Relaxed structures from a DFT study of Si on Ag's site at the 1/2⟨110⟩ edge dislocation in Ag (Fm-3m)

They can include metastable forms and reference structures, such as a clean host or a free molecule. Learned potentials proposed many of the starting structures, and made any amorphous part.

The defect in the perfect supercell (Ag287Si), relaxed in PBEsol with the first 48 atoms held:
288
Lattice="22.9323 0 0 11.4661 21.0646 0 0 0 9.93" pbc="T T T"
Ag 5.733 7.022 0
Ag 8.6 7.022 0
Ag 11.466 7.022 0
Ag 14.333 7.022 0
Ag 10.033 2.341 0.828
Ag 18.633 9.362 0.828
Ag 21.499 9.362 0.828
Ag 24.366 9.362 0.828
Ag 21.499 16.384 0.828
Ag 8.6 4.681 1.655
Ag 11.466 4.681 1.655
Ag 20.066 11.703 1.655
Ag 22.932 11.703 1.655
Ag 10.033 0 2.483
Ag 7.166 7.022 2.483
Ag 10.033 7.022 2.483
Ag 12.899 7.022 2.483
Ag 21.499 14.043 2.483
Ag 17.199 9.362 3.31
Ag 20.066 9.362 3.31
Ag 22.932 9.362 3.31
Ag 25.799 9.362 3.31
Ag 10.033 4.681 4.138
Ag 21.499 11.703 4.138
Ag 5.733 7.022 4.965
Ag 8.6 7.022 4.965
Ag 11.466 7.022 4.965
Ag 14.333 7.022 4.965
Ag 10.033 2.341 5.793
Ag 18.633 9.362 5.793
Ag 21.499 9.362 5.793
Ag 24.366 9.362 5.793
Ag 21.499 16.384 5.793
Ag 8.6 4.681 6.62
Ag 11.466 4.681 6.62
Ag 20.066 11.703 6.62
Ag 22.932 11.703 6.62
Ag 10.033 0 7.448
Ag 7.166 7.022 7.448
Ag 10.033 7.022 7.448
Ag 12.899 7.022 7.448
Ag 21.499 14.043 7.448
Ag 17.199 9.362 8.275
Ag 20.066 9.362 8.275
Ag 22.932 9.362 8.275
Ag 25.799 9.362 8.275
Ag 10.033 4.681 9.103
Ag 21.499 11.703 9.103
Ag 5.728 -0.001 -0.001
Ag 8.598 0 0
Ag 11.466 -0.001 0.002
Ag 14.334 -0.001 0.002
Ag 17.2 7.02 0
Ag 20.066 7.021 0.001
Ag 22.932 7.022 0.001
Ag 25.799 7.02 0
Ag 20.065 14.044 -0.001
Ag 22.931 14.044 0.001
Ag 25.798 14.043 0.001
Ag 28.663 14.042 0
Ag 8.602 14.052 0
Ag 28.671 21.061 0.002
Ag 1.425 2.329 0.824
Ag 4.296 2.337 0.826
Ag 7.165 2.34 0.826
Ag 12.899 2.34 0.83
Ag 15.766 2.337 0.83
Ag 18.636 2.329 0.827
Ag 21.497 2.332 0.827
Ag 7.167 9.363 0.828
Ag 10.033 9.363 0.828
Ag 12.899 9.363 0.827
Ag 15.766 9.362 0.827
Ag 27.232 9.363 0.827
Ag 10.033 16.409 0.812
Ag 12.911 16.376 0.832
Ag 15.768 16.385 0.825
Ag 18.634 16.385 0.826
Ag 24.365 16.384 0.827
Ag 27.23 16.384 0.83
Ag 30.084 16.376 0.834
Ag 11.45 18.724 1.631
Ag 31.544 18.725 1.635
Ag 2.864 4.676 1.654
Ag 5.732 4.68 1.655
Ag 14.332 4.68 1.656
Ag 17.201 4.676 1.655
Ag 20.066 4.678 1.656
Ag 22.93 4.678 1.656
Ag 8.6 11.706 1.654
Ag 11.465 11.707 1.654
Ag 14.332 11.703 1.654
Ag 17.2 11.703 1.654
Ag 25.798 11.703 1.655
Ag 28.665 11.703 1.654
Ag 14.323 18.724 1.653
Ag 17.194 18.726 1.653
Ag 20.064 18.725 1.654
Ag 22.933 18.724 1.655
Ag 25.803 18.724 1.656
Ag 28.672 18.725 1.657
Ag 7.165 0 2.481
Ag 12.898 -0.001 2.485
Ag 15.763 -0.001 2.485
Ag 21.497 0.007 2.495
Ag 4.299 7.02 2.482
Ag 15.767 7.02 2.482
Ag 18.633 7.02 2.483
Ag 21.498 7.021 2.483
Ag 24.364 7.021 2.483
Ag 12.9 14.043 2.482
Ag 15.766 14.044 2.48
Ag 18.633 14.044 2.481
Ag 24.365 14.043 2.482
Ag 27.231 14.044 2.483
Ag 30.099 14.042 2.484
Ag 10.034 14.053 2.478
Ag 12.891 21.059 2.478
Ag 15.764 21.062 2.481
Ag 30.102 21.061 2.483
Ag 2.864 2.336 3.309
Ag 5.732 2.339 3.31
Ag 8.599 2.341 3.309
Ag 11.465 2.341 3.312
Ag 14.331 2.341 3.313
Ag 17.198 2.338 3.312
Ag 20.064 2.339 3.313
Ag 22.93 2.339 3.314
Ag 5.733 9.363 3.31
Ag 8.6 9.364 3.31
Ag 11.466 9.364 3.31
Ag 14.332 9.362 3.31
Ag 11.465 16.388 3.302
Ag 14.335 16.385 3.312
Ag 17.201 16.385 3.308
Ag 20.067 16.384 3.309
Ag 22.933 16.384 3.311
Ag 25.8 16.384 3.31
Ag 28.665 16.386 3.317
Ag 31.532 16.389 3.303
Ag 4.3 4.679 4.138
Ag 7.167 4.681 4.137
Ag 12.899 4.682 4.139
Ag 15.766 4.68 4.139
Ag 18.632 4.681 4.138
Ag 21.498 4.678 4.139
Ag 24.366 4.68 4.139
Ag 7.166 11.704 4.137
Ag 10.033 11.706 4.136
Ag 12.9 11.703 4.137
Ag 15.766 11.704 4.137
Ag 18.633 11.702 4.137
Ag 24.365 11.703 4.138
Ag 27.232 11.705 4.138
Ag 12.889 18.723 4.136
Ag 15.762 18.724 4.136
Ag 18.632 18.725 4.137
Ag 21.499 18.724 4.138
Ag 24.366 18.724 4.139
Ag 27.236 18.725 4.14
Ag 30.109 18.725 4.139
Ag 32.965 18.724 4.138
Ag 5.732 0 4.965
Ag 8.599 0 4.965
Ag 11.465 -0.001 4.966
Ag 14.331 -0.001 4.968
Ag 17.197 -0.001 4.964
Ag 17.2 7.022 4.966
Ag 20.066 7.021 4.965
Ag 22.932 7.021 4.966
Ag 25.799 7.021 4.966
Ag 8.601 14.045 4.962
Ag 11.468 14.045 4.962
Ag 14.334 14.046 4.963
Ag 17.201 14.043 4.963
Ag 20.067 14.044 4.964
Ag 22.933 14.044 4.966
Ag 25.8 14.045 4.966
Ag 28.668 14.048 4.966
Ag 11.466 21.06 4.973
Ag 14.333 21.062 4.959
Ag 31.533 21.06 4.973
Ag 1.433 2.342 5.792
Ag 4.301 2.34 5.793
Ag 7.167 2.341 5.793
Ag 12.899 2.341 5.794
Ag 15.766 2.34 5.796
Ag 18.632 2.341 5.793
Ag 21.498 2.331 5.798
Ag 7.168 9.363 5.793
Ag 10.034 9.363 5.792
Ag 12.9 9.364 5.793
Ag 15.765 9.364 5.793
Ag 27.233 9.364 5.793
Ag 10.035 16.377 5.781
Ag 12.896 16.388 5.793
Ag 15.768 16.384 5.791
Ag 18.634 16.384 5.791
Ag 24.367 16.384 5.795
Ag 27.234 16.386 5.795
Ag 30.107 16.39 5.798
Ag 2.868 4.681 6.621
Ag 5.734 4.681 6.62
Ag 14.332 4.681 6.622
Ag 17.2 4.681 6.621
Ag 20.067 4.677 6.622
Ag 22.932 4.678 6.622
Ag 8.601 11.706 6.62
Ag 11.466 11.706 6.62
Ag 14.331 11.708 6.62
Ag 17.199 11.704 6.619
Ag 25.8 11.705 6.62
Ag 28.668 11.708 6.621
Ag 11.454 18.723 6.641
Ag 14.326 18.724 6.619
Ag 17.195 18.725 6.62
Ag 20.065 18.725 6.621
Ag 22.933 18.724 6.622
Ag 25.804 18.723 6.623
Ag 28.675 18.725 6.623
Ag 31.548 18.724 6.644
Ag 1.448 0.008 7.442
Ag 4.302 0 7.446
Ag 7.167 0 7.449
Ag 12.898 -0.001 7.45
Ag 18.621 0.008 7.443
Ag 4.3 7.021 7.448
Ag 15.766 7.022 7.448
Ag 18.633 7.021 7.448
Ag 21.5 7.021 7.448
Ag 24.366 7.021 7.448
Ag 15.766 14.047 7.445
Ag 18.634 14.044 7.445
Ag 24.367 14.044 7.45
Ag 27.236 14.047 7.449
Ag 10.035 14.051 7.449
Ag 12.896 14.054 7.449
Ag 15.764 -0.001 7.451
Ag 30.107 14.055 7.452
Ag 32.965 21.039 7.464
Ag 2.869 2.343 8.276
Ag 5.734 2.341 8.275
Ag 8.601 2.341 8.275
Ag 11.467 2.34 8.277
Ag 14.332 2.34 8.28
Ag 17.197 2.341 8.279
Ag 20.065 2.332 8.278
Ag 22.93 2.332 8.276
Ag 5.733 9.364 8.275
Ag 8.6 9.362 8.275
Ag 11.466 9.363 8.275
Ag 14.332 9.364 8.275
Ag 11.453 16.409 8.284
Ag 14.327 16.388 8.274
Ag 17.198 16.385 8.274
Ag 20.066 16.385 8.274
Ag 22.934 16.384 8.276
Ag 25.804 16.385 8.277
Ag 28.674 16.389 8.277
Ag 31.548 16.41 8.285
Ag 4.301 4.68 9.104
Ag 7.167 4.681 9.102
Ag 12.899 4.681 9.104
Ag 15.766 4.681 9.104
Ag 18.634 4.678 9.103
Ag 21.499 4.679 9.103
Ag 24.364 4.678 9.103
Ag 7.168 11.706 9.102
Ag 10.033 11.705 9.102
Ag 12.898 11.706 9.102
Ag 15.766 11.703 9.101
Ag 18.633 11.703 9.101
Ag 24.365 11.703 9.103
Ag 27.231 11.704 9.102
Ag 12.869 18.724 9.101
Ag 15.751 18.725 9.101
Ag 18.627 18.725 9.103
Ag 21.499 18.724 9.103
Ag 24.371 18.724 9.103
Ag 27.247 18.724 9.104
Ag 30.13 18.724 9.104
Si 32.965 18.724 9.103
Ag 14.335 14.043 9.926
Ag 17.2 14.044 9.926
Ag 11.467 14.052 9.928
Ag 11.45 21.039 9.92
Ag 31.545 21.039 9.921
Ag 14.324 21.059 9.928
